Relaxed surfaces of MnSi2 (Cmce)

Miller indices refer to the conventional cell with roughly a = 9.9 Å, b = 7.8 Å, c = 7.9 Å. A slab's termination, or an adsorbate's site, needn't be the most stable one. Unless it was free, the lattice is the bulk crystal's, which may come from another functional.

A (110) slab (16 Mn and 32 Si atoms, net moment 1.2 μB), relaxed in r2SCAN:
48
Lattice="6.3427 0 0 0 7.9574 0 0 0 25.7328" pbc="T T F"
Si 6.178 6.267 7.277
Si 3.068 7.489 7.356
Si 3.487 3.56 7.627
Si 0.368 1.77 7.799
Mn 1.954 5.43 7.818
Mn 5.781 3.996 8.033
Mn 5.124 0.032 8.467
Mn 2.634 1.465 8.613
Si 4.23 5.749 8.64
Si 1.124 7.578 8.853
Si 1.467 3.542 9.156
Si 4.783 2.222 9.314
Si 2.267 5.749 10.253
Si 5.599 4.412 10.385
Si 5.852 0.431 10.701
Si 2.794 2.2 10.882
Mn 4.408 6.51 10.912
Mn 1.865 7.949 11.082
Mn 1.276 3.976 11.555
Mn 5.066 2.537 11.736
Si 0.356 6.179 11.758
Si 3.62 4.404 11.947
Si 3.881 0.425 12.277
Si 0.872 1.779 12.396
Si 4.727 6.179 13.337
Si 1.718 7.533 13.455
Si 1.979 3.553 13.786
Si 5.243 1.779 13.975
Mn 0.533 5.42 13.997
Mn 4.323 3.981 14.178
Mn 3.734 0.008 14.651
Mn 1.191 1.447 14.821
Si 2.805 5.757 14.851
Si 6.089 7.526 15.032
Si 0 3.545 15.348
Si 3.332 2.208 15.48
Si 0.816 5.735 16.419
Si 4.132 4.415 16.576
Si 4.475 0.379 16.88
Si 1.369 2.208 17.092
Mn 2.965 6.493 17.12
Mn 0.476 7.925 17.266
Mn 6.161 3.961 17.699
Mn 3.645 2.527 17.915
Si 5.231 6.188 17.934
Si 2.112 4.398 18.106
Si 2.531 0.468 18.377
Si 5.764 1.69 18.456

A (100) slab (24 Mn and 48 Si atoms, net moment 6.1 μB), relaxed in r2SCAN:
72
Lattice="7.9044 0 0 0 7.9574 0 0 0 28.4091" pbc="T T F"
Mn 3.952 0 7.229
Mn 0 3.979 7.229
Si 6.182 0.463 7.986
Si 0.436 1.742 7.959
Si 4.389 2.236 7.959
Si 2.23 3.516 7.986
Si 5.674 4.441 7.986
Si 3.516 5.721 7.959
Si 7.468 6.215 7.959
Si 1.722 7.495 7.986
Mn 2.501 1.44 9.237
Mn 6.453 2.539 9.237
Mn 1.451 5.419 9.237
Mn 5.403 6.517 9.237
Si 6.135 0.426 10.512
Si 0.421 1.781 10.494
Si 4.373 2.198 10.494
Si 2.183 3.553 10.512
Si 5.721 4.404 10.512
Si 3.531 5.759 10.494
Si 7.483 6.177 10.494
Si 1.769 7.532 10.512
Mn 3.952 0 11.345
Mn 0 3.979 11.345
Mn 0 0 12.089
Mn 3.952 3.979 12.089
Si 2.186 0.426 12.942
Si 4.364 1.78 12.947
Si 0.412 2.198 12.947
Si 6.138 3.553 12.942
Si 1.766 4.405 12.942
Si 7.493 5.759 12.947
Si 3.54 6.177 12.947
Si 5.718 7.532 12.942
Mn 6.452 1.443 14.205
Mn 2.5 2.536 14.205
Mn 5.405 5.422 14.205
Mn 1.453 6.514 14.205
Si 2.186 0.426 15.467
Si 4.364 1.78 15.462
Si 0.412 2.198 15.462
Si 6.138 3.553 15.467
Si 1.766 4.405 15.467
Si 7.493 5.759 15.462
Si 3.54 6.177 15.462
Si 5.718 7.532 15.467
Mn 0 0 16.32
Mn 3.952 3.979 16.32
Mn 3.952 0 17.064
Mn 0 3.979 17.064
Si 6.135 0.426 17.897
Si 0.421 1.781 17.915
Si 4.373 2.198 17.915
Si 2.183 3.553 17.897
Si 5.721 4.404 17.897
Si 3.531 5.759 17.915
Si 7.483 6.177 17.915
Si 1.769 7.532 17.897
Mn 2.501 1.44 19.172
Mn 6.453 2.539 19.172
Mn 1.451 5.419 19.172
Mn 5.403 6.517 19.172
Si 6.182 0.463 20.423
Si 2.23 3.516 20.423
Si 5.674 4.441 20.423
Si 1.722 7.495 20.423
Si 0.436 1.742 20.45
Si 4.389 2.236 20.45
Si 3.516 5.721 20.45
Si 7.468 6.215 20.45
Mn 3.952 0 21.181
Mn 0 3.979 21.181

A (310) slab (32 Mn and 64 Si atoms, net moment 0.2 μB), relaxed in r2SCAN:
96
Lattice="7.9574 0 0 0 12.8526 0 0 0 26.0754" pbc="T T F"
Si 6.08 2.374 7.349
Si 1.659 2.742 7.347
Mn 3.929 6.716 7.34
Si 4.477 9.066 7.284
Si 0.438 8.596 7.445
Si 7.734 0.818 7.878
Si 6.196 7.375 7.893
Si 4.322 0.481 7.964
Mn 3.88 2.729 8.12
Si 1.682 6.557 8.264
Mn 6.507 9.704 8.281
Mn 2.063 0.586 8.476
Mn 2.506 8.776 8.631
Si 5.82 11.838 8.741
Si 7.472 5.375 8.796
Mn 7.89 3.077 8.871
Si 3.465 4.926 8.892
Si 2.206 11.128 8.951
Si 5.686 3.73 9.397
Si 4.366 9.977 9.542
Mn 0.007 11.947 9.614
Si 0.424 9.602 9.713
Si 2.137 2.981 9.762
Mn 5.384 6.134 9.779
Mn 1.393 5.178 10.239
Si 6.165 8.332 10.245
Si 4.368 1.725 10.254
Mn 3.942 12.24 10.298
Si 0.356 1.318 10.432
Si 1.756 7.573 10.557
Si 6.155 0.075 10.94
Si 7.489 6.348 11.104
Si 3.52 5.94 11.229
Mn 3.964 8.294 11.163
Mn 6.458 2.498 11.313
Si 1.756 12.149 11.255
Mn 2.495 1.518 11.705
Si 5.712 4.695 11.743
Si 7.514 10.927 11.781
Mn 7.941 8.589 11.854
Si 3.53 10.542 11.95
Si 2.163 3.922 12.088
Si 5.742 9.298 12.49
Si 4.363 2.682 12.601
Mn 7.915 4.638 12.691
Si 0.387 2.296 12.761
Si 2.174 8.529 12.806
Mn 5.403 11.7 12.83
Mn 1.424 10.726 13.246
Si 6.152 1.044 13.269
Si 4.365 7.278 13.314
Mn 3.936 4.936 13.385
Si 0.384 6.892 13.475
Si 1.763 0.276 13.586
Si 6.142 5.652 13.987
Si 7.509 11.884 14.126
Mn 3.962 0.985 14.222
Si 1.733 4.878 14.332
Si 3.535 11.499 14.294
Mn 6.474 8.056 14.37
Si 7.499 3.634 14.847
Mn 2.479 7.075 14.763
Si 5.734 10.277 14.82
Mn 7.942 1.28 14.912
Si 3.51 3.226 14.971
Si 2.176 9.498 15.135
Si 5.735 2.001 15.519
Si 4.335 8.255 15.643
Si 2.186 1.242 15.831
Mn 5.371 4.395 15.837
Si 0.39 7.848 15.821
Mn 7.92 10.186 15.778
Mn 1.405 3.439 16.297
Si 6.116 6.592 16.314
Si 4.403 12.824 16.363
Mn 3.986 10.479 16.462
Si 0.387 12.45 16.534
Si 1.708 5.844 16.678
Si 6.184 11.298 17.125
Si 7.443 4.648 17.184
Mn 3.911 6.497 17.204
Si 3.493 4.199 17.279
Si 1.841 10.588 17.334
Mn 6.485 0.797 17.445
Mn 6.042 8.987 17.599
Si 5.66 3.017 17.812
Mn 2.528 12.722 17.794
Mn 7.859 6.845 17.955
Si 0.343 9.092 18.111
Si 2.218 2.198 18.183
Si 3.755 8.755 18.197
Si 4.416 0.978 18.63
Mn 7.907 2.858 18.736
Si 5.638 6.831 18.729
Si 2.101 7.199 18.727
Si 0.498 0.508 18.792
